Relaxed surfaces of SrW4C4 (I4/m)

Miller indices refer to the conventional cell with roughly a = 8.5 Å, c = 3.3 Å. A slab's termination, or an adsorbate's site, needn't be the most stable one. Unless it was free, the lattice is the bulk crystal's, which may come from another functional.

A (110) slab (24 C, 6 Sr and 24 W atoms), relaxed in r2SCAN:
54
Lattice="6.1576 0 0 -1.8468 6.4866 0 0 0 33.1667" pbc="T T F"
Sr 4.1 6.417 7.768
C 3.5 0.958 8.607
C 2.511 4.264 8.658
W 2.226 2.365 9.275
W 1.224 5.635 9.342
C 0.289 1.823 9.681
C -0.692 5.071 9.695
W 4.6 1.346 10.409
W 3.665 4.514 10.418
W 1.08 0.317 11.027
W 0.172 3.546 10.987
C 3.525 6.262 11.649
C 4.473 3.025 11.684
W 2.631 2.499 12.446
W 1.699 5.747 12.432
C 1.924 0.55 12.841
C 1.005 3.791 12.818
Sr 5.674 1.615 13.646
Sr 4.752 4.859 13.644
C 3.272 2.685 14.443
C 2.353 5.93 14.439
W 2.567 0.729 14.799
W 1.641 3.975 14.782
C -0.149 3.464 15.646
C 0.775 0.22 15.654
W 4.121 2.922 16.285
W 3.197 6.174 16.286
W 0.652 1.943 16.881
W -0.271 5.178 16.88
C 4.922 1.401 17.52
C 3.997 4.645 17.512
W 3.132 0.89 18.384
W 2.205 4.136 18.368
C 1.5 2.18 18.724
C 0.573 5.422 18.728
Sr 0.021 0.006 19.522
Sr -0.901 3.25 19.521
C 3.767 1.074 20.349
C 2.848 4.315 20.326
W 2.142 2.366 20.721
W 1.226 5.605 20.735
C 0.3 1.84 21.483
C -0.599 5.089 21.517
W 3.693 4.548 22.139
W 4.6 1.319 22.179
W 1.107 0.351 22.749
W 0.172 3.519 22.757
C 4.484 3.042 23.486
C 3.618 6.28 23.472
W 1.702 5.717 23.825
W 2.547 2.5 23.891
C 2.262 0.601 24.509
C 1.272 3.907 24.56
Sr -1.174 4.935 25.398

A (110) slab (12 C, 3 Sr and 12 W atoms), relaxed in r2SCAN with the first 12 atoms held:
27
Lattice="3.3722 0 0 1.6861 5.9222 0 0 0 32.3496" pbc="T T F"
W 1.686 3.263 12.477
C 3.372 2.032 12.805
Sr 1.686 0 13.622
C 1.686 3.89 14.439
W 3.372 2.659 14.767
C 3.372 0.817 15.655
W 1.686 4.777 16.282
W 1.686 1.145 16.885
C 3.372 5.105 17.512
W 3.372 3.263 18.4
C 1.686 2.032 18.727
Sr 0 0 19.544
Sr 1.686 5.793 7.718
C 3.372 3.693 8.508
W 1.686 2.797 9.228
C 1.686 0.777 9.634
W 3.372 4.794 10.404
W 3.372 1.163 10.982
C 1.686 5.153 11.675
C 3.372 3.916 20.362
W 1.686 2.682 20.734
C 1.686 0.804 21.53
W 3.372 4.803 22.177
W 3.372 1.163 22.775
C 1.686 5.164 23.393
W 1.686 3.199 23.879
C 3.372 2.356 24.437

A (100) slab (24 C, 6 Sr and 24 W atoms), relaxed in r2SCAN:
54
Lattice="6.7444 0 0 0 8.3753 0 0 0 27.9629" pbc="T T F"
Sr 6.743 0.228 7.598
C 1.657 2.194 8.629
C 5.087 2.196 8.633
W 1.54 5.809 8.956
W 5.203 5.805 8.957
W 3.37 3.045 9.239
W 0.001 3.053 9.336
C 1.667 7.63 9.586
C 5.074 7.628 9.59
C 3.369 5.081 9.666
C 0.001 5.033 9.968
W 1.693 1.054 10.499
W 5.05 1.056 10.497
W 3.372 6.998 10.76
W 6.74 7.065 10.904
C 3.372 2.237 11.055
C 6.743 2.193 11.112
Sr 1.7 4.231 11.895
Sr 5.044 4.229 11.891
C 3.373 6.245 12.691
C 6.742 6.221 12.778
W 3.377 1.482 12.951
W 6.739 1.452 12.979
W 1.701 7.32 13.377
W 5.043 7.313 13.388
C 3.383 3.349 13.861
C 6.734 3.339 13.877
C 1.697 0.849 14.086
C 5.047 0.839 14.102
W 3.388 5.25 14.575
W 6.73 5.243 14.586
W 1.691 2.735 14.984
W 5.053 2.706 15.012
C 1.688 6.342 15.184
C 5.057 6.318 15.271
Sr 3.386 8.334 16.072
Sr 6.731 8.332 16.068
C 1.688 1.995 16.851
C 5.058 1.951 16.908
W 1.69 5.498 17.059
W 5.059 5.565 17.203
W 3.38 3.132 17.466
W 6.737 3.133 17.464
C 1.685 7.53 17.995
C 5.061 7.482 18.297
C 0.019 4.933 18.377
C 3.356 4.935 18.373
W 1.685 1.135 18.627
W 5.06 1.143 18.723
W 0.146 6.754 19.007
W 3.227 6.758 19.006
C 0.029 1.993 19.334
C 3.344 1.991 19.33
Sr 1.687 3.96 20.365

A (121) slab (20 C, 5 Sr and 20 W atoms), relaxed in r2SCAN with the first 18 atoms held:
45
Lattice="6.1576 0 0 1.3851 7.6642 0 0 0 26.9761" pbc="T T F"
C 1.248 2.458 11.338
W 5.518 3.283 11.355
Sr 0 0 11.548
W 3.019 1.452 11.512
W 4.523 6.212 11.584
W 2.024 4.381 11.741
C 6.295 5.206 11.758
C 4.665 2.014 12.712
C 2.416 0.045 12.89
C 2.171 4.517 13.844
W 6.442 5.342 13.861
W 3.943 3.511 14.018
W 4.062 0.607 14.09
Sr 0.923 2.059 14.054
W 2.948 6.44 14.247
C 7.219 7.265 14.264
C 5.588 4.073 15.218
C 3.34 2.103 15.396
C 3.887 5.685 7.841
C 2.897 2.497 8.325
Sr 6.58 5.771 8.323
C 0.285 0.543 8.784
W 4.523 1.484 9.109
W 3.714 4.209 9.14
W 3.416 7.073 9.08
W 1.138 2.31 9.245
C 5.553 3.367 9.193
C 5.161 7.58 10.19
C 2.83 5.7 10.417
C 3.098 6.547 16.356
W 7.371 7.39 16.406
Sr 1.856 4.124 16.548
W 4.887 5.588 16.538
W 4.956 2.604 16.615
C 0.655 1.683 16.725
W 2.554 0.795 16.76
C 6.581 6.046 17.804
C 4.172 4.205 17.878
W 4.411 0.189 18.59
W 0.694 1.731 18.736
W 5.922 4.557 18.936
C 2.473 0.81 19.017
W 3.391 2.763 19.013
C 1.509 3.587 19.285
Sr 2.753 6.087 19.538

A (130) slab (16 C, 4 Sr and 16 W atoms), relaxed in r2SCAN:
36
Lattice="3.3722 0 0 1.6861 13.2425 0 0 0 24.9094" pbc="T T F"
W 3.372 0.573 7.88
C 3.372 2.494 7.892
C 1.686 5.581 8.247
Sr 3.372 7.898 8.374
W 3.372 4.438 8.464
C 1.686 10.157 8.637
C 1.686 0.046 8.863
W 3.372 11.209 9.039
W 1.686 2.292 9.284
W 1.686 5.676 10.386
C 1.686 7.708 10.548
W 1.686 9.737 10.86
C 3.372 11.043 11.022
Sr 1.686 13.236 11.121
C 1.686 2.144 11.314
W 3.372 3.424 11.504
C 3.372 5.477 11.666
W 3.372 7.542 11.879
W 3.372 10.997 13.031
C 3.372 13.063 13.243
W 1.686 1.873 13.406
C 3.372 3.153 13.596
Sr 1.686 5.303 13.788
C 3.372 7.496 13.887
W 1.686 8.803 14.049
C 1.686 10.832 14.361
W 1.686 12.864 14.523
W 3.372 3.005 15.625
W 3.372 7.33 15.87
C 3.372 5.251 16.046
C 1.686 8.382 16.272
W 1.686 0.859 16.445
Sr 3.372 10.641 16.535
C 1.686 12.958 16.662
C 1.686 2.803 17.017
W 1.686 4.724 17.029
